Relaxed crystal structures

FeNbTe2 (P21/c), relaxed in r2SCAN+rVV10:
{"group": "P2_1/c", "cell": {"a": 7.404, "b": 6.357, "c": 8.1, "beta": 92.95}, "sites": [["Fe", "4e", 0.1065, 0.1394, 0.4933], ["Nb", "4e", 0.0217, 0.5277, 0.6913], ["Te", "4e", 0.2297, 0.7514, 0.9682], ["Te", "4e", 0.3092, 0.2394, 0.7534]]}

FeTe (Amm2), relaxed in r2SCAN+rVV10:
{"group": "Amm2", "cell": {"a": 5.487, "b": 4.188, "c": 7.189}, "sites": [["Fe", "4c", 0.2291, 0, 0], ["Te", "2a", 0, 0, 0.3309], ["Te", "2b", 0.5, 0, 0.6586]]}

Fe5GeTe2 (Cm), relaxed in r2SCAN+rVV10:
{"group": "Cm", "cell": {"a": 7.101, "b": 4.033, "c": 10.334, "beta": 104.49}, "sites": [["Fe", "2a", 0, 0, 0], ["Fe", "2a", 0.0641, 0, 0.2535], ["Fe", "2a", 0.3137, 0, 0.9148], ["Fe", "2a", 0.3813, 0, 0.1553], ["Fe", "2a", 0.6012, 0, 0.8427], ["Ge", "2a", 0.6932, 0, 0.096], ["Te", "2a", 0.4418, 0, 0.4029], ["Te", "2a", 0.8907, 0, 0.7258]]}

Fe4GeTe2 (R-3m), relaxed in r2SCAN+rVV10:
{"group": "R-3m", "cell": {"a": 4.028, "c": 28.912}, "sites": [["Fe", "6c", 0, 0, 0.3083], ["Fe", "6c", 0, 0, 0.3923], ["Ge", "3a", 0, 0, 0], ["Te", "6c", 0, 0, 0.222]]}

VFe3GeTe2 (P63/mmc), relaxed in r2SCAN+rVV10:
{"group": "P6_3/mmc", "cell": {"a": 4.146, "c": 16.447}, "sites": [["V", "2a", 0, 0, 0], ["Fe", "4e", 0, 0, 0.6792], ["Fe", "2c", "2/3", "1/3", 0.75], ["Ge", "2d", "1/3", "2/3", 0.75], ["Te", "4f", "2/3", "1/3", 0.5865]]}

Fe3Te (P4/nmm), relaxed in r2SCAN+rVV10:
{"group": "P4/nmm", "origin": 1, "cell": {"a": 3.898, "c": 9.364}, "sites": [["Fe", "4f", 0, 0, 0.1629], ["Fe", "2c", 0, 0.5, 0.0005], ["Te", "2c", 0, 0.5, 0.3544]]}

Fe2Te (Cmcm), relaxed in r2SCAN+rVV10:
{"group": "Cmcm", "cell": {"a": 3.849, "b": 18.099, "c": 3.266}, "sites": [["Fe", "4c", 0, 0.0509, 0.25], ["Fe", "4c", 0, 0.4439, 0.25], ["Te", "4c", 0, 0.8372, 0.25]]}

Fe3Te (Pmmn), relaxed in r2SCAN+rVV10:
{"group": "Pmmn", "origin": 1, "cell": {"a": 3.882, "b": 3.139, "c": 11.121}, "sites": [["Fe", "2a", 0, 0, 0.1714], ["Fe", "2a", 0, 0, 0.8174], ["Fe", "2b", 0, 0.5, 0.0009], ["Te", "2b", 0, 0.5, 0.3574]]}

Fe5GeTe2 (I4/mmm), relaxed in r2SCAN+rVV10:
{"group": "I4/mmm", "cell": {"a": 3.632, "c": 20.764}, "sites": [["Ge", "2a", 0, 0, 0], ["Fe", "2b", 0, 0, 0.5], ["Fe", "8g", 0, 0.5, 0.0889], ["Te", "4e", 0, 0, 0.3202]]}

TlFe3Te3 (P63/m), relaxed in r2SCAN+rVV10:
{"group": "P6_3/m", "cell": {"a": 9.322, "c": 4.235}, "sites": [["Tl", "2d", "2/3", "1/3", 0.25], ["Fe", "6h", 0.1631, 0.141, 0.25], ["Te", "6h", 0.0494, 0.3568, 0.25]]}

Fe3Te (Immm), relaxed in r2SCAN+rVV10:
{"group": "Immm", "cell": {"a": 3.879, "b": 3.168, "c": 22.182}, "sites": [["Fe", "2a", 0, 0, 0], ["Fe", "2c", 0.5, 0.5, 0], ["Fe", "4j", 0.5, 0, 0.0908], ["Fe", "4j", 0.5, 0, 0.4145], ["Te", "4i", 0, 0, 0.178]]}

Fe3Te (P4/nmm), relaxed in r2SCAN+rVV10:
{"group": "P4/nmm", "origin": 1, "cell": {"a": 3.917, "c": 18.724}, "sites": [["Fe", "2a", 0, 0, 0], ["Fe", "2c", 0, 0.5, 0.0787], ["Fe", "2c", 0, 0.5, 0.9215], ["Fe", "4f", 0, 0, 0.1596], ["Fe", "2b", 0, 0, 0.5], ["Te", "2c", 0, 0.5, 0.2543], ["Te", "2c", 0, 0.5, 0.5951]]}
